Relaxed structures: amorphous W51B37Ta12

A learned potential made each cell by melting and quenching, and DFT then relaxed it at 0 K.

A cell of the glass, with its volume free (B36Ta12W50), relaxed in r2SCAN:
98
Lattice="10.7969 0 0 0 10.7969 0 0 0 10.7969" pbc="T T T"
B 8.197 4.976 0.017
W 3.526 2.645 0.189
W 4.279 10.732 0.4
W 8.803 2.646 0.515
W 6.123 3.742 0.483
B 0.476 9.629 0.711
W 3.318 5.314 0.796
W 9.053 10.502 0.763
W 1.674 0.814 0.901
W 0.971 3.681 0.962
W 8.075 7.281 1.025
Ta 10.185 5.767 1.051
B 5.27 1.923 1.245
W 1.406 7.553 1.304
B 7.413 9.276 1.376
B 10.097 8.456 1.517
B 10.579 1.678 1.595
W 6.634 0.378 1.923
B 3.604 7.225 2.045
B 4.466 3.553 2.119
W 5.591 8.354 2.055
W 2.839 9.449 2.184
B 2.719 3.427 2.348
Ta 8.092 4.486 2.331
B 10.033 3.281 2.438
B 4.792 10.268 2.649
W 3.773 1.447 2.93
W 5.23 5.689 2.949
W 0.063 10.275 2.891
W 8.908 1.338 3.005
B 7.178 6.852 3.038
B 8.954 6.603 3.115
W 2.274 5.543 3.207
W 6.265 2.776 3.314
Ta 8.37 9.023 3.423
W 1.019 2.36 3.488
W 0.187 7.603 3.631
B 2.046 0.155 3.689
B 6.136 9.898 3.729
Ta 10.435 5.121 4.15
B 3.982 6.898 4.383
W 3.619 3.653 4.629
B 5.698 4.309 4.614
W 7.659 5.459 4.725
W 4.128 10.123 4.708
B 2.122 7.182 4.767
W 9.095 3.009 4.878
B 10.145 9.309 4.947
W 7.065 0.745 5.029
Ta 6.296 7.966 5.024
W 1.518 9.316 5.319
W 10.402 0.724 5.353
B 2.9 5.781 5.443
W 2.386 1.213 5.634
W 5.12 5.654 6.123
W 6.902 3.407 6.224
Ta 9.062 7.695 6.254
W 3.644 7.976 6.314
W 0.87 3.291 6.433
B 5.392 9.555 6.528
Ta 4.888 1.141 6.697
B 2.953 4.666 6.736
B 7.339 6.118 6.802
B 3.216 2.915 6.917
W 9.383 4.868 6.917
Ta 1.191 6.361 6.923
B 0.716 1.058 7.347
B 1.881 10.475 7.315
W 7.294 10.379 7.448
W 9.203 1.839 7.514
B 1.659 8.77 7.463
W 10.348 9.796 7.556
B 6.95 1.785 7.66
Ta 6.178 7.815 7.892
B 6.267 5.45 8.113
W 5.077 3.424 8.266
B 0.665 2.393 8.44
B 2.668 7.833 8.443
B 8.435 8.665 8.365
W 4.013 6.139 8.532
B 10.328 6.318 8.54
W 4.332 9.8 8.502
W 2.829 1.278 8.678
W 7.6 3.738 8.909
Ta 2.304 4.081 8.894
W 8.249 6.446 9.046
W 10.275 4.076 9.321
B 8.744 10.22 9.259
W 1.747 9.548 9.622
W 10.544 0.826 9.733
Ta 6.146 1.162 9.719
W 1.352 6.466 9.739
B 4.404 4.483 9.988
W 10.07 8.333 9.989
B 1.373 2.377 10.053
W 6.86 9.2 10.138
W 5.981 6.161 10.441
Ta 3.91 8.016 10.545

A cell of the glass, with its volume free (B38Ta12W52), relaxed in r2SCAN:
102
Lattice="10.8722 0 0 0 10.8722 0 0 0 10.8722" pbc="T T T"
W 8.537 8.858 0.12
W 9.326 2.331 0.224
W 3.83 1.429 0.392
B 10.276 4.444 0.692
W 5.898 5.393 0.679
W 3.367 7.525 0.764
W 4.79 9.93 0.812
W 1.177 2.293 1.028
W 7.555 0.414 1.151
Ta 1.301 5.52 1.45
B 4.949 3.172 1.607
W 6.296 7.81 1.789
W 2.161 10.292 1.769
Ta 8.724 6.111 1.903
W 10.271 0.134 1.98
Ta 7.369 3.407 1.984
Ta 0.239 8.111 2.143
B 2.766 1.355 2.524
B 8.855 1.838 2.534
B 6.176 10.091 2.523
W 2.934 3.509 2.807
W 10.295 3.533 2.813
B 6.536 5.725 2.789
W 4.126 6.084 2.782
W 8.496 8.897 2.871
W 4.927 1.17 3.029
B 2.46 7.599 2.983
W 4.282 9.097 3.373
W 7.699 0.392 3.783
W 5.483 3.98 3.78
B 10.184 5.621 3.777
B 9.83 1.341 3.911
B 9.403 7.147 3.887
B 6.519 9.26 3.996
B 3.089 0.11 4.061
W 1.15 1.597 4.053
W 1.509 5.844 4.164
B 10.242 8.446 4.428
W 8.012 5.325 4.543
W 6.13 7.145 4.469
W 1.623 9.019 4.584
B 6.188 1.956 4.804
B 3.441 4.703 4.755
W 8.345 2.753 4.924
B 1.916 3.661 4.885
W 3.604 7.18 5.21
W 10.399 10.422 5.211
Ta 3.761 2.177 5.431
W 10.554 4.061 5.416
B 6.577 3.667 5.625
Ta 8.157 8.694 5.619
B 1.965 0.321 5.735
W 5.858 10.68 5.739
B 10.242 1.796 5.802
Ta 10.238 6.699 6.134
Ta 5.143 5.156 6.394
B 7.293 6.576 6.4
B 1.668 7.394 6.37
W 3.591 9.686 6.412
W 8.391 0.594 6.459
W 2.22 5.044 6.756
W 1.208 2.479 6.897
B 4.531 0.967 7.153
W 8.095 4.658 7.16
W 5.805 8.076 7.231
B 10.493 0.6 7.257
W 6.402 2.277 7.266
W 1.086 9.438 7.422
B 7.185 9.935 7.424
B 0.109 4.72 7.507
W 9.558 2.752 7.973
W 2.562 0.681 8.127
W 3.46 7.3 8.078
Ta 3.937 2.944 8.346
W 9.53 9.596 8.318
W 8.226 7.171 8.45
B 3.648 5.155 8.536
B 9.835 5.541 8.526
W 0.803 6.994 8.527
W 5.245 10.55 8.687
B 7.558 3.149 8.887
Ta 5.929 5.217 8.907
B 7.214 9.2 8.97
Ta 7.836 0.699 9.226
W 0.13 1.124 9.424
W 0.659 4.16 9.635
W 2.936 9.467 9.665
B 2.147 2.295 9.818
B 2.298 6.076 10.02
B 4.147 6.178 9.985
W 5.712 7.881 9.992
W 8.444 4.66 10.163
B 6.6 9.929 10.426
B 1.899 0.472 10.527
W 6.117 2.782 10.473
W 0.437 9.393 10.516
B 5.875 0.644 10.576
W 10.101 6.65 10.608
B 9.526 10.832 10.618
B 7.608 6.734 10.69
Ta 3.389 4.177 10.844
B 1.315 7.38 10.814

A cell of the glass, with its volume free (B36Ta12W50), relaxed in r2SCAN:
98
Lattice="10.7724 0 0 0 10.7724 0 0 0 10.7724" pbc="T T T"
W 10.72 0.956 0.241
B 2.043 2.426 0.158
B 2.515 6.332 0.236
B 8.532 0.421 0.56
B 6.967 1.17 0.598
W 5.059 10.66 0.553
W 5.636 3.011 0.93
W 7.341 5.015 0.854
W 8.916 7.112 0.956
Ta 0.876 8.64 1.244
B 5.092 8.459 1.251
B 6.481 7.111 1.401
W 0.712 5.98 1.468
W 0.592 3.287 1.612
Ta 3.109 4.333 1.586
B 3.001 9.801 1.585
B 1.499 10.766 1.607
W 8.682 2.454 1.724
W 7.237 9.361 1.735
W 3.272 1.462 2.044
Ta 3.291 7.389 2.337
W 9.827 10.565 2.366
B 0.882 1.234 2.538
W 6.007 1.283 2.847
W 5.264 5.468 2.787
W 9.541 4.957 2.924
B 5.695 7.86 2.869
B 9.907 7.205 3.024
B 4.598 3.175 3.156
B 8.854 8.681 3.195
B 1.228 4.833 3.332
B 10.632 8.801 3.346
W 4.604 9.82 3.269
B 10.322 1.88 3.401
W 7.604 6.713 3.439
W 7.054 3.673 3.533
Ta 1.797 10.203 3.829
W 1.774 2.757 3.967
W 8.305 1.098 4.212
B 9.254 3.139 4.211
Ta 1.1 7.11 4.214
B 3.108 8.457 4.514
W 7.034 9.099 4.644
B 9.609 6.526 4.7
B 5.994 0.28 4.85
B 2.08 4.831 4.905
W 4.957 7.262 4.923
W 4.041 1.571 4.999
B 6.352 5.311 4.974
W 9.886 9.833 5.136
B 6.43 1.938 5.219
W 4.294 4.296 5.334
W 10.636 4.696 5.386
B 1.803 1.272 5.517
W 10.412 1.937 5.845
W 4.34 9.772 6.051
B 0.806 10.747 6.05
Ta 7.967 3.434 6.156
W 7.959 6.278 6.246
B 8.554 8.598 6.318
W 1.862 8.787 6.428
B 5.69 5.77 6.564
W 7.733 0.377 6.717
Ta 1.98 3.293 6.858
W 10.335 7.467 6.884
Ta 1.97 5.98 6.974
B 4.449 1.008 7.116
B 4.086 2.692 7.113
W 6.642 8.507 7.311
W 2.333 0.635 7.514
W 6.109 2.256 7.747
B 9.365 2.269 7.694
Ta 4.312 7.529 7.813
W 10.084 4.513 7.908
W 10.062 0.102 7.955
W 4.353 4.707 8.103
B 8.721 9.078 8.11
B 6.302 6.401 8.186
B 2.136 7.798 8.444
B 2.928 9.391 8.354
W 4.876 10.402 8.68
W 7.047 4.452 8.894
W 0.61 2.226 8.957
Ta 8.508 6.729 9.015
B 2.844 6.365 9.206
W 0.854 9.392 9.237
W 7.356 10.551 9.386
W 3.824 2.446 9.573
W 0.502 6.808 9.63
W 8.361 2.234 9.664
W 1.89 4.449 9.749
B 5.966 1.565 9.921
W 6.339 8.116 10.066
W 2.518 0.21 10.353
W 3.441 8.392 10.401
W 9.352 9.254 10.438
Ta 9.747 4.448 10.578
Ta 4.807 5.87 10.57

A cell of the glass, with its volume free (B38Ta12W52), relaxed in r2SCAN:
102
Lattice="10.8713 0 0 0 10.8713 0 0 0 10.8713" pbc="T T T"
B 4.129 0.396 0.115
B 10.646 0.895 0.226
B 10.078 4.228 0.348
W 4.36 6.871 0.255
B 7.134 9.365 0.288
B 0.96 9.789 0.443
W 3.166 2.432 0.509
B 6.999 7.732 0.465
W 9.609 6.547 0.649
B 10.231 8.962 0.663
W 5.896 1.66 0.836
W 8.647 0.018 0.975
B 1.211 1.467 0.965
W 5.079 4.246 1.155
Ta 7.838 4.222 1.177
W 1.35 4.557 1.418
Ta 1.302 7.757 1.522
Ta 5.43 9.829 1.469
Ta 2.658 10.657 1.838
W 10.277 2.437 1.854
B 7.953 1.973 1.96
B 10.002 4.676 2.118
W 8.402 8.603 2.183
Ta 6.304 6.546 2.268
B 3.34 3.734 2.55
B 0.149 6.152 2.624
W 0.006 10.409 2.59
B 6.424 2.824 2.66
W 3.816 8.098 2.665
W 1.767 2.128 2.992
B 9.081 1.034 3.17
W 8.836 6.04 3.433
Ta 6.825 0.546 3.453
W 2.839 5.759 3.46
B 1.803 9.034 3.512
W 4.348 1.76 3.631
W 8.424 3.258 3.749
W 5.226 4.45 3.903
W 6.324 8.695 3.991
W 0.285 4.442 4.127
W 10.758 7.878 4.164
B 4.8 6.868 4.364
B 8.503 7.988 4.445
B 6.351 2.579 4.47
W 3.649 10.193 4.455
W 9.069 10.142 4.758
Ta 10.641 1.801 4.885
B 2.274 1.143 5.091
W 6.919 6.266 5.199
W 2.646 3.331 5.397
B 7.006 3.889 5.437
W 2.647 7.775 5.426
W 1.084 10.149 5.437
B 1.93 5.549 5.516
B 7 10.247 5.46
B 9.272 6.781 5.635
B 7.617 8.525 5.86
W 7.821 1.603 6.025
W 9.147 4.543 6.094
W 5.195 0.157 6.298
B 0.428 3.624 6.33
Ta 4.233 5.586 6.278
W 5.232 2.803 6.473
W 5.269 8.296 6.519
B 10.153 0.26 6.697
Ta 0.287 6.455 6.963
W 9.899 8.823 7.052
B 1.344 8.522 7.183
W 1.415 1.473 7.317
B 3.354 2.702 7.519
W 6.753 4.675 7.494
W 7.601 10.052 7.544
W 3.149 9.801 7.595
W 9.775 2.403 7.666
W 2.04 4.454 7.736
Ta 7.866 7.08 7.698
B 6.38 1.305 7.83
B 0.845 10.163 7.786
B 10.734 4.369 7.898
B 5.433 6.534 8.187
W 3.038 7.114 8.308
B 8.019 1.36 8.377
W 4.357 1.19 8.842
B 9.83 6.954 9.031
Ta 9.893 0.059 9.095
B 2.616 2.615 9.09
Ta 4.403 4.429 9.139
W 8.972 4.784 9.191
W 5.677 8.596 9.236
W 0.636 8.477 9.447
W 6.54 3.055 9.503
W 6.816 0.159 9.792
W 0.665 5.669 9.782
W 1.868 0.369 9.853
W 0.482 2.826 9.892
W 8.63 8.591 9.914
B 2.294 4.064 10.105
W 6.725 5.974 10.126
B 2.84 5.63 10.248
B 2.226 7.169 10.368
W 8.762 2.249 10.453
W 3.256 9.123 10.478

A cell of the glass, with its volume free (B36Ta12W50), relaxed in r2SCAN:
98
Lattice="10.7841 0 0 0 10.7841 0 0 0 10.7841" pbc="T T T"
W 0.202 2.62 0.12
B 7.188 7.223 0.091
Ta 4.523 0.466 0.194
W 3.183 3.233 0.178
B 1.328 4.548 0.15
W 0.247 9.232 0.378
W 5.927 2.916 0.506
W 1.406 6.72 0.456
W 9.864 4.976 0.553
W 3.054 8.857 0.612
W 1.89 0.758 0.762
W 7.352 0.261 0.999
W 5.881 8.444 1.103
W 9.234 7.393 1.434
B 9.076 9.614 1.392
W 8.334 2.91 1.683
B 4.719 4.363 1.746
Ta 7.025 5.656 1.878
W 9.963 0.704 2.011
W 4.068 6.514 2.022
B 1.064 10.076 2.204
B 6.221 1.645 2.355
B 10.465 3.439 2.362
W 2.114 4.684 2.406
W 3.907 2.322 2.531
B 10.338 9.157 2.549
W 5.504 10.384 2.794
Ta 1.42 7.771 2.986
B 3.905 8.545 3.107
W 3.007 10.543 3.153
Ta 1.191 1.829 3.308
W 9.78 5.449 3.281
B 8.146 7.099 3.371
W 8.135 9.393 3.354
W 6.394 3.539 3.526
B 4.114 4.427 3.599
B 0.651 3.985 3.768
B 5.457 5.616 3.819
W 6.054 7.809 3.829
W 7.78 1.177 4.094
B 9.989 1.028 4.377
W 0.571 10.071 4.358
W 3.486 6.551 4.502
B 2.661 8.949 4.58
W 5.014 1.449 4.733
B 6.459 10.257 4.708
W 9.691 3.218 4.799
W 7.476 5.586 4.883
Ta 9.729 7.774 4.943
B 9.258 10.249 5.085
Ta 2.453 3.242 5.286
Ta 0.923 5.612 5.37
B 0.51 1.54 5.557
W 4.563 9.603 5.551
W 5.007 4.383 5.852
W 2.376 0.339 6.048
B 6.684 0.698 6.313
W 7.242 2.971 6.353
W 5.33 7.166 6.434
W 7.566 9.377 6.374
W 2.291 7.978 6.495
B 3.27 5.862 6.613
B 7.671 7.072 6.626
W 9.106 1.042 6.759
W 9.316 5.36 6.796
B 0.23 7.199 6.925
W 10.651 9.655 6.85
B 9.321 3.224 6.983
B 6.811 5.368 7.073
W 4.77 1.535 7.348
W 0.59 2.793 7.501
B 5.8 10.22 7.468
B 1.578 10.37 8.029
Ta 3.462 4.107 8.148
W 9.254 7.807 8.054
B 5.432 5.727 8.15
B 8.878 10.039 8.214
Ta 3.797 9.638 8.374
W 6.264 3.749 8.664
W 3.443 6.857 8.702
W 6.31 8.13 8.699
Ta 0.445 5.519 8.759
Ta 7.226 0.741 8.88
W 2.48 1.5 8.938
W 1.126 8.284 8.894
W 8.805 3.11 9.085
W 10.485 0.395 9.322
B 4.637 2.378 9.426
B 1.619 3.602 9.377
W 8.201 5.977 9.529
B 1.912 10.212 9.783
B 2.589 5.19 9.925
B 10.168 7.2 10.116
B 4.659 8.323 10.071
W 8.372 9.06 10.192
Ta 5.214 5.777 10.483
B 8.926 1.495 10.713
B 7.544 4.278 10.705

A cell of the glass, with its volume free (B38Ta12W52), relaxed in r2SCAN:
102
Lattice="10.9259 0 0 0 10.9259 0 0 0 10.9259" pbc="T T T"
B 9.911 6.014 0.313
W 6.847 8.619 0.31
W 1.383 4.824 0.432
W 2.464 7.665 0.458
B 5.249 2.293 0.589
B 6.071 5.458 0.554
W 0.639 9.837 0.58
Ta 6.888 0.759 0.768
B 8.932 2.132 0.764
W 7.139 3.543 0.818
W 4.097 4.154 1.116
Ta 0.272 1.75 1.257
Ta 3.54 0.96 1.503
W 9.796 4.168 1.538
B 2.265 2.852 1.579
B 2.455 9.505 1.731
W 9.126 10.702 1.718
Ta 7.935 6.447 1.815
W 4.966 6.914 1.8
B 10.047 8.762 1.855
B 2.656 6.034 1.95
W 0.221 6.963 2.088
W 4.669 9.494 2.146
B 6.114 4.955 2.371
B 6.672 8.289 2.559
B 7.791 4.352 2.771
W 5.71 2.613 2.92
B 3.442 2.944 3.031
W 8.431 2.154 3.107
W 1.589 4.419 3.158
B 2.767 10.304 3.221
W 0.402 9.835 3.276
B 10.362 0.898 3.391
W 2.668 7.813 3.379
Ta 6.796 10.556 3.375
W 4.144 5.16 3.638
W 8.769 8.429 3.633
W 1.755 1.596 3.705
W 9.486 5.515 3.929
B 9.136 10.695 4.111
W 4.298 0.767 4.257
W 10.6 3.022 4.283
Ta 6.034 7.331 4.529
W 6.776 4.628 4.749
B 0.537 5.014 5.044
W 0.342 7.333 5.102
B 8.545 3.362 5.271
W 3.954 3.173 5.367
W 1.968 10.185 5.368
W 6.69 2.044 5.529
B 0.554 1.24 5.575
W 2.487 5.77 5.641
B 2.598 8.016 5.583
W 4.547 9.304 5.569
B 2.347 1.446 5.887
B 4.858 5.382 5.853
W 7.49 10.036 5.939
W 8.444 7.133 6.008
Ta 10.261 9.722 6.026
W 9.347 1.575 6.304
B 5.614 0.271 6.402
W 9.831 4.732 6.492
B 5.804 3.973 6.68
B 6.32 8.182 6.666
Ta 1.211 3.476 6.821
W 4.089 7.242 7.133
B 2.97 2.245 7.337
W 3.56 0.117 7.378
W 1.744 8.709 7.546
W 6.392 6.038 7.563
B 8.976 10.661 7.56
W 0.963 0.836 7.766
W 5.168 2.103 7.768
Ta 3.745 4.488 7.822
Ta 7.873 3.492 7.885
B 10.254 2.792 7.952
B 8.636 5.825 7.963
W 10.442 7.242 8.041
W 7.238 0.667 8.324
Ta 8.041 8.631 8.329
W 5.255 9.053 8.602
W 1.984 6.337 8.922
B 1.701 4.204 9.134
W 10.484 9.951 9.055
W 10.379 4.657 9.239
B 3.333 8.094 9.246
B 6.496 7.426 9.403
W 9.483 1.502 9.576
Ta 2.655 2.281 9.7
W 2.572 10.137 9.701
W 5.475 3.84 9.759
B 0.826 8.263 9.776
B 6.631 10.261 9.864
W 4.794 0.589 9.978
B 3.198 4.615 10.01
W 7.844 5.792 10.047
W 4.716 6.46 9.995
B 0.794 0.732 10.08
B 8.805 3.537 10.321
B 8.367 10.24 10.256
B 0.373 6.714 10.466
W 9.487 8.164 10.783
